Relaxed surfaces of Fe4Rh3Ir9 (P-42m)

Miller indices refer to the conventional cell with roughly a = 5.4 Å, c = 7.6 Å. A slab's termination, or an adsorbate's site, needn't be the most stable one. Unless it was free, the lattice is the bulk crystal's, which may come from another functional.

A (101) slab (24 Fe, 54 Ir and 18 Rh atoms), relaxed in r2SCAN with the first 32 atoms held:
96
Lattice="10.7302 0 0 5.3521 9.3001 0 0 0 25.3098" pbc="T T F"
Rh 2.701 1.562 11.56
Fe 5.38 1.56 11.552
Rh 8.066 1.562 11.56
Ir 10.743 1.562 11.556
Ir 4.042 3.892 11.564
Ir 6.722 3.887 11.56
Fe 9.408 3.889 11.568
Ir 12.087 3.887 11.56
Rh 5.377 6.212 11.56
Ir 8.054 6.212 11.556
Rh 10.742 6.212 11.56
Fe 13.422 6.21 11.552
Fe 6.719 8.539 11.568
Ir 9.398 8.537 11.56
Ir 12.083 8.542 11.564
Ir 14.763 8.537 11.56
Fe 1.357 2.337 13.745
Ir 6.728 2.336 13.745
Ir 4.039 6.986 13.745
Fe 9.399 6.987 13.745
Rh 0.025 0.014 13.751
Ir 2.711 0.013 13.757
Ir 5.39 0.014 13.751
Fe 8.078 0.018 13.758
Ir 4.046 2.339 13.751
Ir 9.411 2.339 13.751
Ir 2.701 4.664 13.751
Fe 5.389 4.668 13.758
Rh 8.066 4.664 13.751
Ir 10.752 4.663 13.757
Ir 6.722 6.989 13.751
Ir 12.087 6.989 13.751
Fe 2.714 0.022 7.201
Rh 5.39 0.012 7.223
Ir 4.018 2.342 7.239
Fe 6.755 2.35 7.205
Ir 9.401 2.306 7.241
Rh 8.069 4.649 7.204
Rh 2.701 4.662 7.223
Fe 10.755 4.672 7.201
Fe 4.066 7 7.205
Ir 6.712 6.956 7.241
Ir 12.059 6.992 7.239
Rh 5.38 9.299 7.204
Ir 8.093 0.032 7.26
Ir 1.389 2.334 7.259
Ir 5.404 4.682 7.26
Ir 9.43 6.984 7.259
Ir 1.364 0.771 9.376
Ir 4.033 0.778 9.356
Ir 6.72 0.795 9.365
Fe 9.424 0.787 9.361
Fe 2.724 3.119 9.366
Rh 5.382 3.1 9.388
Ir 8.057 3.101 9.373
Ir 10.743 3.112 9.37
Ir 4.031 5.445 9.365
Fe 6.735 5.437 9.361
Ir 9.405 5.421 9.376
Ir 12.074 5.428 9.356
Ir 5.368 7.751 9.373
Ir 8.054 7.762 9.37
Fe 10.765 7.769 9.366
Rh 13.423 7.75 9.388
Ir 1.361 0.805 15.946
Ir 6.73 0.783 15.942
Ir 9.429 0.796 15.949
Ir 2.703 3.124 15.941
Rh 5.381 3.127 15.928
Fe 8.041 3.116 15.942
Rh 10.751 3.113 15.936
Ir 4.041 5.433 15.942
Ir 6.74 5.446 15.949
Ir 9.403 5.455 15.946
Fe 5.352 7.766 15.942
Rh 8.062 7.763 15.936
Ir 10.744 7.774 15.941
Rh 13.422 7.777 15.928
Fe 4.03 0.791 15.957
Fe 12.072 5.441 15.957
Ir 5.371 1.532 18.064
Rh 2.696 1.578 18.106
Ir 8.062 1.581 18.055
Fe 10.732 1.554 18.121
Fe 4.017 3.876 18.116
Ir 6.742 3.902 18.091
Ir 9.375 3.89 18.056
Ir 12.096 3.919 18.069
Ir 5.373 6.231 18.055
Fe 8.043 6.204 18.121
Rh 10.737 6.228 18.106
Ir 13.412 6.182 18.064
Ir 6.685 8.54 18.056
Fe 12.058 8.526 18.116
Ir 9.407 8.569 18.069
Ir 14.783 8.552 18.091

A (100) slab (16 Fe, 36 Ir and 12 Rh atoms), relaxed in r2SCAN with the first 32 atoms held:
64
Lattice="7.5784 0 0 0 10.7432 0 0 0 23.7485" pbc="T T F"
Ir 0 0 9.856
Ir 3.789 0 9.856
Rh 0 2.686 9.856
Ir 3.789 2.686 9.856
Ir 0 5.372 9.856
Ir 3.789 5.372 9.856
Rh 0 8.057 9.856
Ir 3.789 8.057 9.856
Ir 1.893 1.346 11.192
Fe 5.685 1.343 11.207
Fe 1.893 4.028 11.207
Ir 5.686 4.026 11.192
Ir 1.893 6.717 11.192
Fe 5.685 6.715 11.207
Fe 1.893 9.4 11.207
Ir 5.686 9.397 11.192
Rh 0 0 12.541
Rh 3.789 0 12.541
Ir 0 2.686 12.541
Ir 3.789 2.686 12.541
Rh 0 5.372 12.541
Rh 3.789 5.372 12.541
Ir 0 8.057 12.541
Ir 3.789 8.057 12.541
Fe 1.893 1.343 13.875
Ir 5.686 1.346 13.89
Ir 1.893 4.026 13.89
Fe 5.685 4.028 13.875
Fe 1.893 6.715 13.875
Ir 5.686 6.717 13.89
Ir 1.893 9.397 13.89
Fe 5.685 9.4 13.875
Rh 0 0 7.245
Rh 0 5.372 7.245
Rh 3.789 0 7.251
Ir 0 2.686 7.289
Ir 3.789 2.686 7.283
Rh 3.789 5.372 7.251
Ir 0 8.057 7.289
Ir 3.789 8.057 7.283
Fe 1.89 1.32 8.438
Fe 5.688 4.051 8.438
Fe 1.89 6.692 8.438
Fe 5.688 9.423 8.438
Ir 5.687 1.355 8.505
Ir 1.892 4.017 8.505
Ir 5.687 6.727 8.505
Ir 1.892 9.388 8.505
Rh 0 2.686 15.33
Ir 3.789 2.686 15.341
Rh 0 8.057 15.33
Ir 3.789 8.057 15.341
Ir 0 0 15.37
Ir 3.789 0 15.36
Ir 0 5.372 15.37
Ir 3.789 5.372 15.36
Ir 1.894 1.325 16.366
Ir 5.685 4.046 16.366
Ir 1.894 6.697 16.366
Ir 5.685 9.418 16.366
Fe 5.683 1.356 16.453
Fe 1.896 4.016 16.453
Fe 5.683 6.728 16.453
Fe 1.896 9.387 16.453

A (112) slab (16 Fe, 36 Ir and 12 Rh atoms, net moment 2 μB), relaxed in r2SCAN with the first 32 atoms held:
64
Lattice="7.5963 0 0 0.0005 10.7302 0 0 0 23.7395" pbc="T T F"
Fe 0.006 2.652 9.861
Fe 3.791 2.661 9.853
Ir 0 5.34 9.858
Rh 3.798 5.34 9.858
Ir 0.002 8.019 9.864
Ir 3.796 8.028 9.855
Rh 0 10.705 9.858
Rh 3.798 10.705 9.858
Ir 1.905 1.31 11.199
Ir 5.69 1.313 11.196
Ir 1.899 3.995 11.199
Ir 5.697 3.995 11.199
Fe 1.905 6.674 11.204
Fe 5.691 6.683 11.195
Ir 1.899 9.36 11.199
Ir 5.697 9.36 11.199
Rh 0 2.651 12.54
Ir 3.798 2.651 12.54
Ir 3.8 5.33 12.546
Ir 7.594 5.339 12.537
Rh 0 8.016 12.54
Rh 3.798 8.016 12.54
Fe 3.804 10.693 12.544
Fe 7.59 10.702 12.535
Ir 1.898 1.307 13.882
Ir 5.697 1.307 13.882
Fe 1.893 3.995 13.878
Fe 5.703 3.985 13.887
Ir 1.899 6.672 13.882
Ir 5.697 6.672 13.882
Ir 1.893 9.354 13.878
Ir 5.703 9.351 13.882
Rh 0.004 2.61 7.274
Rh 3.794 2.617 7.264
Fe 0.003 5.277 7.333
Fe 3.797 5.292 7.324
Ir 3.797 8.077 7.292
Rh 7.594 8.078 7.253
Ir 3.804 10.644 7.29
Ir 7.594 10.67 7.299
Ir 5.691 1.301 8.437
Ir 1.9 6.682 8.436
Ir 5.697 6.667 8.431
Ir 1.904 1.308 8.466
Ir 1.899 3.99 8.484
Ir 5.697 3.981 8.503
Fe 1.891 9.329 8.48
Fe 5.709 9.316 8.491
Ir 7.592 2.648 15.295
Ir 3.801 2.656 15.272
Rh 3.799 5.335 15.255
Rh 7.594 5.33 15.258
Fe 7.584 8.035 15.3
Fe 3.808 8.051 15.299
Rh 3.802 10.699 15.288
Ir 7.591 10.701 15.291
Fe 1.897 1.318 16.434
Fe 5.695 1.358 16.432
Ir 1.902 4.003 16.424
Ir 5.692 4 16.441
Ir 1.904 6.709 16.447
Ir 1.89 9.285 16.443
Ir 5.69 6.716 16.451
Ir 5.707 9.293 16.466
